Relaxed crystal structures

CaThV2O8 (I-4m2), relaxed in r2SCAN:
{"group": "I-4m2", "cell": {"a": 7.28, "c": 6.424}, "sites": [["Ca", "2a", 0, 0, 0], ["Th", "2c", 0, 0.5, 0.25], ["V", "2b", 0, 0, 0.5], ["V", "2d", 0, 0.5, 0.75], ["O", "8i", 0.1834, 0, 0.6658], ["O", "8i", 0.3216, 0, 0.0767]]}

Th3ZrO8 (I-42m), relaxed in r2SCAN:
{"group": "I-42m", "cell": {"a": 5.52, "c": 11.147}, "sites": [["Zr", "2a", 0, 0, 0], ["Th", "2b", 0, 0, 0.5], ["Th", "4d", 0, 0.5, 0.25], ["O", "8i", 0.2174, 0.2174, 0.1049], ["O", "8i", 0.276, 0.276, 0.86]]}

ThHf3O8 (P-42m), relaxed in r2SCAN:
{"group": "P-42m", "cell": {"a": 5.208, "c": 5.371}, "sites": [["Th", "1a", 0, 0, 0], ["Hf", "1d", 0.5, 0.5, 0], ["Hf", "2f", 0.5, 0, 0.5], ["O", "4n", 0.2759, 0.2759, 0.2115], ["O", "4n", 0.2334, 0.2334, 0.6847]]}

ThZr2GeO8 (I-42m), relaxed in r2SCAN:
{"group": "I-42m", "cell": {"a": 5.132, "c": 11.124}, "sites": [["Ge", "2a", 0, 0, 0], ["Th", "2b", 0, 0, 0.5], ["Zr", "4d", 0, 0.5, 0.25], ["O", "8i", 0.2032, 0.2032, 0.0887], ["O", "8i", 0.2952, 0.2952, 0.8297]]}

ThHf3O8 (P1), relaxed in r2SCAN:
{"group": "P1", "cell": {"a": 5.286, "b": 5.263, "c": 5.476, "alpha": 87.55, "beta": 95.03, "gamma": 94.44}, "sites": [["Th", "1a", 0.276, 0.04, 0.208], ["Hf", "1a", 0.7741, 0.5392, 0.2894], ["Hf", "1a", 0.7736, 0.9851, 0.7357], ["Hf", "1a", 0.3086, 0.5049, 0.7061], ["O", "1a", 0.0765, 0.342, 0.3908], ["O", "1a", 0.9248, 0.7978, 0.0512], ["O", "1a", 1.0185, 0.7789, 0.5594], ["O", "1a", 0.051, 0.2573, 0.8665], ["O", "1a", 0.5328, 0.7581, 0.4497], ["O", "1a", 0.5435, 0.3497, 0.0246], ["O", "1a", 0.5672, 0.2721, 0.5392], ["O", "1a", 0.4489, 0.829, 0.8938]]}

AlTh2TaO8 (P2), relaxed in r2SCAN:
{"group": "P2", "cell": {"a": 5.101, "b": 5.557, "c": 5.439, "beta": 94.26}, "sites": [["Th", "1a", 0, 0.767, 0], ["Th", "1b", 0, 0.2349, 0.5], ["Al", "1c", 0.5, 0.2704, 0], ["Ta", "1d", 0.5, 0.6827, 0.5], ["O", "2e", 0.3145, 0.4422, 0.2245], ["O", "2e", 0.7828, 0.5734, 0.306], ["O", "2e", 0.2455, 0.0906, 0.8495], ["O", "2e", 0.7337, 0.9158, 0.6572]]}

ScTh2TaO8 (P2), relaxed in r2SCAN:
{"group": "P2", "cell": {"a": 5.265, "b": 5.584, "c": 5.489, "beta": 97.2}, "sites": [["Th", "1a", 0, 0.767, 0], ["Th", "1b", 0, 0.2321, 0.5], ["Sc", "1c", 0.5, 0.302, 0], ["Ta", "1d", 0.5, 0.6753, 0.5], ["O", "2e", 0.268, 0.4505, 0.253], ["O", "2e", 0.7323, 0.5594, 0.2675], ["O", "2e", 0.2274, 0.0752, 0.8474], ["O", "2e", 0.7356, 0.9138, 0.6451]]}
